Relaxed structures: amorphous Si52B24Y24 oxide

A learned potential made each cell by melting and quenching, and DFT then relaxed it at 0 K.

A cell of the glass, with its volume free (B9O65Si19Y9), relaxed in r2SCAN+rVV10:
102
Lattice="11.1032 0 0 0 11.1032 0 0 0 11.1032" pbc="T T T"
Si 5.268 9.51 0.056
Si 0.381 5.094 0.439
Y 0.788 9.533 0.421
O 10.947 1.096 0.509
O 9.512 9.568 0.476
O 6.965 3.555 0.67
O 1.946 5.246 0.736
O 6.138 10.681 0.743
O 10.946 3.633 0.9
Si 3.439 4.716 0.941
O 8.564 5.501 0.875
O 4.511 8.576 1.179
O 10.753 6.276 1.336
B 9.387 6.407 1.435
Y 4.071 0.876 1.501
O 8.752 2.284 1.544
B 3.168 8.879 1.514
Si 10.375 2.242 1.573
O 2.227 7.922 1.579
O 2.704 10.179 1.623
O 3.302 3.258 1.71
B 7.686 3.127 1.767
O 4.336 5.66 1.823
Si 9.471 9.056 2.017
O 8.856 7.514 2.087
O 11.004 9.169 2.599
O 5.642 1.741 2.683
O 8.486 9.958 2.933
O 10.85 1.676 2.981
O 7.464 3.699 3.001
Y 5.541 6.843 2.987
O 2.495 1.446 3.113
Si 2.573 3.065 3.16
O 1.244 3.952 3.251
O 4.643 10.659 3.53
O 9.816 4.615 3.628
Y 1.56 7.808 3.635
O 3.888 8.124 3.88
Si 5.591 0.848 3.968
O 6.358 8.811 4.014
Si 8.48 3.913 4.246
Y 0.912 0.48 4.274
Si 0.205 4.653 4.31
Si 7.63 9.831 4.272
O 3.469 3.505 4.434
O 0.681 6.148 4.53
Si 4.785 9.312 4.506
O 6.949 0.185 4.637
O 5.811 5.981 4.863
O 8.924 2.54 4.993
O 1.577 9.531 5.138
O 4.853 1.461 5.273
O 7.825 4.862 5.359
O 8.54 9.383 5.507
O 0.098 3.689 5.63
Si 3.615 2.468 5.675
B 6.582 5.322 5.718
O 2.292 1.567 5.894
O 4.846 9.765 6.01
O 10.861 1.083 6.146
Si 10.12 2.536 6.093
B 1.804 8.89 6.329
O 2.466 7.734 6.444
O 4.14 3.303 6.943
Y 5.981 0.297 7.026
O 6.654 2.356 6.974
O 6.165 5.021 7.055
Si 8.437 9.029 7.116
O 7.934 7.554 7.365
Si 5.694 3.495 7.485
O 1.126 9.437 7.465
O 9.572 2.939 7.552
B 3.037 7.093 7.609
Y 1.364 0.667 7.746
O 9.92 9.442 7.723
B 11.032 8.689 7.773
O 4.305 7.279 7.876
O 7.523 10.11 7.877
O 10.999 7.354 7.957
O 3.536 0.615 8.16
O 2.216 6.311 8.409
Y 6.264 6.998 8.586
Si 9.504 2.542 9.108
O 5.497 3.338 9.086
O 5.929 0.475 9.21
Si 0.856 6.753 9.166
O 0.054 2.144 9.391
Si 4.374 0.573 9.513
O 8.818 1.173 9.518
O 1.046 0.075 9.907
O 8.923 3.794 9.945
O 0.197 5.473 9.959
O 6.906 5.575 9.978
B 4.579 3.236 10.051
O 1.009 8.02 10.13
O 6.197 8.705 10.135
Y 7.762 10.593 10.16
B 0.29 1.126 10.324
O 4.117 1.938 10.468
O 3.996 10.413 10.496
O 4.063 4.341 10.607
Si 7.807 4.608 10.817

A cell of the glass, with its volume free (B9O65Si19Y9), relaxed in r2SCAN+rVV10:
102
Lattice="11.2918 0 0 0 11.2918 0 0 0 11.2918" pbc="T T T"
O 0.786 5.239 0.117
Si 1.99 4.188 0.195
Si 10.321 2.602 0.256
O 5.165 8.163 0.346
O 2.12 0.396 0.544
O 8.788 2.441 0.62
O 5.101 3.673 0.819
O 2.909 9.201 1.089
Si 3.924 8.008 1.489
O 6.793 1.22 1.607
O 11.125 2.822 1.7
O 3.426 6.532 1.734
O 2.097 3.673 1.799
O 4.495 0.039 1.86
Si 7.819 2.422 1.896
B 5.696 3.989 2.009
O 7.052 3.834 2.126
B 1.159 2.71 2.188
O 0.198 10.387 2.455
Si 5.811 0.493 2.682
Y 2.508 10.89 2.776
O 0.647 6.103 2.914
O 4.487 8.559 2.943
O 1.364 1.68 3.028
O 4.977 4.416 3.104
O 6.622 10.43 3.138
O 8.744 2.219 3.205
B 10.69 6.507 3.166
O 10.436 7.921 3.196
Y 10.511 0.897 3.344
Y 2.543 5.562 3.452
O 9.672 5.677 3.48
Si 0.033 9.188 3.518
O 5.473 1.479 3.889
O 1.619 8.876 3.964
B 5.47 5.023 4.317
B 6.86 9.841 4.323
O 4.873 6.343 4.406
Si 4.942 7.959 4.365
Y 9.227 4.048 4.635
O 6.926 4.926 4.742
O 6.4 8.577 4.662
O 2.406 3.748 4.788
O 10.732 10.112 4.794
O 2.933 0.233 5.066
O 10.329 1.937 5.18
Y 3.944 2.146 5.203
O 7.561 10.511 5.296
Si 2.198 8.287 5.421
O 3.806 8.486 5.427
B 1.288 3.563 5.532
O 0.174 4.343 5.462
O 5.059 4.207 5.577
O 1.782 6.756 5.562
B 6.379 4.4 5.923
O 10.496 8.135 6.336
O 1.297 2.462 6.435
Si 11.158 9.768 6.391
O 1.496 9.291 6.535
Si 11.108 1.718 6.573
O 9.151 5.118 6.647
O 0.319 0.135 6.709
Y 11.21 6.076 6.842
Si 7.364 9.939 6.807
O 7.001 4.194 7.088
O 8.174 8.591 7.082
O 5.78 9.675 7.112
Y 2.584 0.052 7.347
O 4.21 1.721 7.399
B 8.111 4.966 7.497
B 9.536 8.454 7.46
O 10.22 2.037 7.843
O 10.196 9.784 7.765
O 7.814 11.119 7.829
O 9.692 7.525 8.525
Si 5.133 9.367 8.556
O 7.999 5.528 8.731
O 3.636 9.898 8.709
O 0.298 5.404 8.782
Si 4.781 2.019 8.917
O 5.289 7.832 9.036
Y 10.187 0.301 9.052
O 6.327 1.527 9.105
O 1.261 0.472 9.209
Si 7.152 0.169 9.313
O 4.886 3.583 9.363
Si 8.712 6.739 9.559
O 6.01 10.284 9.667
O 3.832 1.195 9.913
Si 10.97 5.174 10.225
O 8.408 0.184 10.264
O 7.544 7.582 10.324
O 10.366 3.666 10.375
Si 5.936 7.326 10.448
Si 1.417 1.2 10.646
O 5.718 5.753 10.646
O 1.695 2.807 10.686
Si 4.783 4.449 10.713
O 9.747 6.162 10.651
O 3.247 4.905 10.84
O 11.015 1.208 11.027
Y 3.958 10.67 11.063

A cell of the glass, with its volume free (B8O62Si19Y8), relaxed in r2SCAN+rVV10:
97
Lattice="10.8999 0 0 0 10.8999 0 0 0 10.8999" pbc="T T T"
O 9.906 7.919 0.055
B 8.96 6.984 0.202
O 10.409 10.198 0.236
O 7.627 7.259 0.253
O 9.413 5.651 0.404
O 2.987 8.648 0.44
O 6.619 4.887 0.501
O 6.726 0.412 0.617
O 7.858 2.96 0.613
Si 6.267 6.447 0.648
Y 9.608 1.387 0.651
Y 1.711 10.475 0.97
O 1.661 3.595 1.173
Y 2.161 6.923 1.677
B 6.831 0.829 1.89
O 2.997 0.973 1.905
O 6.227 6.721 2.259
O 10.21 3.334 2.383
Y 8.145 4.332 2.36
O 0.938 8.586 2.441
O 8.128 0.716 2.467
O 5.8 1.269 2.647
Si 0.878 3.582 2.609
O 0.301 0.174 2.651
O 3.881 6.553 2.825
O 6.249 3.618 2.966
B 5.471 2.57 3.114
O 1.311 5.141 3.134
B 5.14 6.582 3.266
Si 0.071 9.637 3.317
Si 2.944 1.602 3.351
O 9.302 9.374 3.393
O 1.647 2.584 3.623
O 4.246 2.552 3.756
O 9.02 6.078 3.76
Si 8.37 10.704 3.85
Y 7.467 7.797 4.167
O 6.945 10.033 4.219
O 3.055 0.425 4.482
O 5.678 6.676 4.489
O 8.393 3.854 4.743
Si 1.366 5.389 4.764
O 9.281 0.589 4.904
O 0.552 9.479 4.921
Si 9.382 5.129 5.03
O 1.218 6.971 5.068
O 0.019 4.619 5.219
Y 5.207 0.418 5.311
O 6.79 1.78 5.306
O 2.722 4.89 5.488
Si 7.688 2.919 5.916
Si 0.8 8.252 5.958
O 7.987 8.185 6.152
Y 2.207 0.243 6.432
O 9.006 5.811 6.424
Si 9.609 0.925 6.487
O 4.004 7.034 6.529
O 4.336 9.703 6.525
O 0.266 0.915 6.801
O 8.953 2.396 6.77
O 6.774 3.867 6.839
Si 3.453 5.553 6.777
O 2.027 8.784 6.912
O 3.884 1.47 7.006
Si 8.983 7.343 7.03
O 10.499 7.937 6.971
Si 3.658 8.45 7.214
O 8.735 10.741 7.327
O 4.608 4.574 7.393
B 6.002 4.74 7.473
O 2.32 5.714 7.907
O 6.514 5.756 8.213
O 8.532 6.955 8.549
B 7.83 5.775 8.605
Y 4.243 2.473 8.837
O 3.789 8.332 8.814
O 6.637 0.081 8.931
Si 8.279 10.875 8.879
O 8.424 4.653 9.134
O 0.07 5.41 9.059
Si 1.677 5.315 9.309
O 2.093 3.649 9.494
O 8.963 1.208 9.59
O 8.696 9.469 9.625
O 5.995 3.148 9.875
Si 9.81 4.758 9.966
O 4.325 0.742 10.065
Si 5.717 10.884 10.278
Si 4.236 8.307 10.372
O 10.494 3.379 10.478
O 2.093 6.073 10.613
B 9.667 9.247 10.559
O 5.448 9.328 10.629
O 1.076 1.363 10.691
Si 1.187 2.93 10.679
B 6.82 3.569 10.83
O 4.929 6.866 10.761

A cell of the glass, with its volume free (B9O65Si19Y9), relaxed in r2SCAN+rVV10:
102
Lattice="10.9205 0 0 0 10.9205 0 0 0 10.9205" pbc="T T T"
O 2.058 2.821 0.076
B 0.243 6.262 0.418
B 4.015 8.911 0.362
O 10.334 0.989 0.804
O 8.099 3.075 0.949
Y 10.408 3.256 0.95
Si 0.837 0.273 1.022
Y 3.174 5.424 1.036
Y 5.64 3.057 1.23
O 4.99 0.975 1.322
O 5.351 5.457 1.39
O 1.058 6.465 1.513
O 4.398 9.223 1.624
O 0.822 9.714 1.589
Si 2.326 2.659 1.731
Y 8.39 0.781 1.901
O 1.827 1.155 2.028
O 7.079 7.58 2.062
O 3.707 3.297 2.191
O 1.257 3.785 2.259
Si 4.968 10.624 2.257
Y 10.748 8.121 2.435
O 8.935 9.449 2.425
Si 6.228 6.24 2.47
O 6.537 10.211 2.647
O 9.766 2.315 2.86
Si 7.494 8.905 2.908
O 7.284 5.097 2.955
O 3.055 6.02 3.158
O 6.644 2.093 3.262
O 9.861 5.671 3.481
O 5.266 6.818 3.671
O 4.197 10.816 3.682
Y 1.082 5.14 4.01
B 3.957 6.573 3.982
Si 8.476 5.087 4.08
O 0.786 7.555 4.366
B 6.273 2.047 4.473
Si 9.761 2.468 4.46
O 7.572 8.588 4.486
O 1.895 9.667 4.453
O 8.635 3.632 4.752
Si 3.144 10.633 4.874
O 0.274 3.086 4.983
O 9.253 1.061 5.082
B 1.44 8.493 5.075
O 7.815 5.973 5.269
O 3.544 6.809 5.301
O 2.867 1.082 5.673
O 5.86 1.955 5.66
O 2.57 4.388 5.697
O 5.268 5.046 5.926
Si 7.115 8.797 6.021
O 3.893 9.743 6.115
Si 3.7 5.434 6.18
O 6.582 10.286 6.24
Si 6.587 5.936 6.291
O 1.639 8.376 6.446
O 6.222 7.53 6.511
Y 1.583 2.553 6.706
Y 8.462 0.495 6.973
O 8.51 8.816 6.976
Si 2.893 9.028 7.211
Y 4.919 0.726 7.276
O 8.257 2.54 7.466
O 10.451 4.272 7.539
O 9.758 6.545 7.62
O 10.695 1.704 7.718
O 7.122 5.341 7.69
B 10.732 5.6 7.779
O 3.467 5.705 7.765
Si 9.683 2.926 8.046
O 1.076 5.989 8.013
O 2.43 10.323 8.108
Si 9.059 7.87 8.203
O 3.72 8.142 8.252
B 2.209 5.322 8.546
O 6.634 0.439 8.613
O 3.558 1.859 8.635
O 2.124 3.887 8.645
O 10.114 8.829 8.987
Si 6.956 6.04 9.13
O 7.85 7.4 9.173
Si 3.918 6.924 9.31
O 5.431 6.411 9.366
Si 3.111 3.011 9.681
O 9.379 3.099 9.675
Si 2.226 10.068 9.705
B 6.944 1.001 9.82
O 2.631 5.978 9.794
O 6.643 2.434 9.886
B 0.069 8.342 9.934
O 1.382 8.683 9.883
O 7.475 4.946 10.196
Si 7.892 3.393 10.292
O 1.453 0.33 10.418
O 3.681 9.899 10.39
O 4.268 3.808 10.462
O 10.834 5.107 10.806
O 7.552 0.441 10.858
O 10.512 7.475 10.895
O 3.928 7.606 10.892

A cell of the glass, with its volume free (B9O65Si19Y9), relaxed in r2SCAN+rVV10:
102
Lattice="11.0651 0 0 0 11.0651 0 0 0 11.0651" pbc="T T T"
B 8.272 3.04 0.006
O 8.306 8.248 0.208
O 3.824 10.802 0.223
O 8.056 10.852 0.219
O 6.166 6.829 0.296
Si 6.661 8.337 0.284
Si 0.927 9.241 0.513
O 0.798 2.43 0.586
O 9.309 2.586 0.741
O 10.923 8.024 0.721
O 4.869 4.433 0.833
O 3.196 6.162 0.956
O 2.367 8.73 1.147
Si 9.434 7.828 1.276
O 0.586 10.608 1.263
B 3.877 4.953 1.538
Si 10.707 2.808 1.649
Y 6.888 5.373 1.59
O 9.239 6.246 1.591
O 4.919 1.822 1.651
O 6.354 9.126 1.689
O 10.985 4.357 2.019
Si 2.824 7.478 2.048
Y 9.151 0.077 2.073
Y 2.792 0.327 2.145
O 4.3 7.755 2.611
O 9.335 8.729 2.63
O 7.321 0.972 2.756
Si 6.017 1.856 2.81
O 3.455 4.66 2.763
Si 9.935 5.338 2.8
O 10.497 1.781 2.859
O 8.647 4.29 2.915
Si 5.267 9.027 2.855
O 1.73 6.985 3.019
O 2.348 2.265 3.086
O 6.557 3.445 3.078
O 4.493 10.381 3.208
O 7.025 6.562 3.307
B 7.771 3.667 3.738
Si 2.707 3.637 3.781
O 10.334 6.095 4.085
O 9.526 10.565 4.194
O 5.33 1.613 4.312
O 6.048 8.788 4.297
Si 9.647 8.943 4.312
O 1.968 10.842 4.333
O 1.443 4.45 4.441
Si 7.009 7.447 4.62
Y 0.018 0.896 5.013
O 8.124 3.352 5.006
O 8.409 8.146 5.04
O 11.05 8.611 4.977
O 3.681 3.544 5.093
Y 1.208 6.831 5.066
Y 5.413 10.681 5.414
Si 4.822 2.543 5.578
B 2.274 10.654 5.633
B 0.926 4.069 5.685
O 3.417 6.621 5.684
O 6.23 6.666 5.795
O 0.998 2.777 6.077
O 6.048 3.417 6.147
O 3.348 9.806 6.052
B 7.384 3.116 6.154
O 7.147 0.217 6.374
O 0.442 5.09 6.44
O 4.242 1.381 6.528
Si 4.762 6.699 6.526
O 1.605 0.227 6.632
O 9.819 0.808 6.673
Si 8.339 0.926 7.198
O 7.978 2.571 7.233
O 4.798 8.174 7.309
Si 3.482 9.07 7.538
Y 2.399 2.011 7.666
O 4.911 5.617 7.724
O 2.116 8.239 7.784
Y 10.374 5.025 8.262
O 4.136 3.454 8.442
B 5.029 4.464 8.385
O 8.235 5.141 8.53
O 11.018 6.968 8.719
O 3.845 10.145 8.699
O 8.258 0.491 8.765
O 0.594 3.383 9.066
Si 1.242 7.807 9.098
O 6.099 4.281 9.335
B 7.423 4.67 9.437
O 5.774 0.556 9.776
O 2.677 2.032 9.959
O 2.218 6.772 9.956
O 1.105 9.184 9.955
Si 7.423 0.599 10.111
Si 4.729 10.341 10.081
O 5.814 9.133 10.206
Si 1.507 3.071 10.354
O 7.305 2.204 10.594
Y 4.819 2.56 10.568
O 8.028 4.376 10.776
O 2.236 4.485 10.803
B 2.481 5.812 10.823

A cell of the glass, with its volume free (B9O65Si19Y9), relaxed in r2SCAN+rVV10:
102
Lattice="11.1898 0 0 0 11.1898 0 0 0 11.1898" pbc="T T T"
O 4.231 1.93 0.1
B 2.911 2.274 0.126
O 6.81 1.896 0.161
Y 6.96 5.746 0.32
O 0.306 9.412 0.437
Y 0.173 3.969 0.544
O 2.376 3.224 0.913
Si 5.515 2.359 1.026
Y 3.786 5.137 1.022
O 7.613 10.798 1.048
O 0.002 1.635 1.257
O 5.567 3.945 1.271
O 5.214 6.822 1.403
O 1.132 7.58 1.636
B 0.531 8.845 1.659
O 8.13 5.112 1.995
O 6.534 8.639 2.004
B 5.323 7.991 2.067
O 11.134 5.275 2.217
O 5.341 1.617 2.434
Si 7.325 9.994 2.411
Si 1.017 6.306 2.723
Si 0.279 1.419 2.823
O 2.496 5.633 2.828
O 4.287 8.533 2.833
O 0.215 9.358 2.853
O 8.783 9.526 2.915
O 1.804 0.939 3.057
O 10.363 0.423 3.504
O 6.575 10.871 3.534
O 0.053 2.83 3.589
Si 8.2 5.129 3.575
Si 10.138 10.006 3.612
Si 5.491 0.868 3.862
O 6.757 5.44 4.249
O 9.195 6.282 4.175
O 0.603 6.861 4.22
O 4.036 0.226 4.264
O 8.764 3.718 4.273
Si 4.164 8.271 4.421
Si 2.599 0.988 4.504
O 4.411 6.64 4.6
Si 10.269 3.309 4.799
O 2.996 2.527 4.914
Y 2.821 4.695 4.893
O 5.981 1.842 5.045
Si 10.536 6.212 5.039
O 2.701 8.622 5.05
O 10.175 9.577 5.16
O 11.018 4.669 5.325
O 5.328 8.976 5.276
Si 5.659 5.825 5.356
O 1.641 0.32 5.601
O 7.919 8.772 5.689
O 4.848 4.513 5.789
O 10.071 2.187 5.914
B 8.914 9.69 6.088
O 8.634 11.078 6.134
Si 6.477 8.492 6.331
Y 7.745 1.732 6.389
O 2.277 6.585 6.521
O 6.244 6.863 6.469
O 10.292 6.852 6.493
Y 10.939 0.226 6.555
Si 2.252 8.24 6.565
Y 4.411 2.484 6.915
O 2.358 4.297 6.997
O 0.807 8.676 7.202
B 2.147 5.521 7.424
O 9.536 9.354 7.406
O 5.907 0.791 7.519
Si 10.484 8.072 7.511
O 3.299 8.91 7.58
O 6.323 9.304 7.714
O 3.033 1.465 8.193
O 8.431 2.345 8.321
O 5.332 3.711 8.433
Si 5.957 10.695 8.487
O 10.752 0.862 8.661
O 1.821 5.88 8.733
O 10.388 7.52 9.044
Si 3.225 9.539 9.092
B 2.484 0.892 9.205
Si 9.639 1.96 9.246
O 2.025 10.719 9.246
O 4.575 10.38 9.303
B 4.746 4.429 9.364
O 3.312 4.189 9.631
O 7.031 10.92 9.681
B 2.373 5.135 9.763
B 9.622 6.546 9.945
O 10.502 3.051 10.024
O 8.309 6.542 10.01
O 2.857 8.396 10.125
O 5.205 5.369 10.238
O 2.086 1.511 10.441
O 9.132 0.939 10.548
Y 0.979 7.475 10.477
O 10.533 5.909 10.711
Y 0.181 0.276 10.753
Si 7.593 0.543 10.935
O 1.933 5.531 11.002
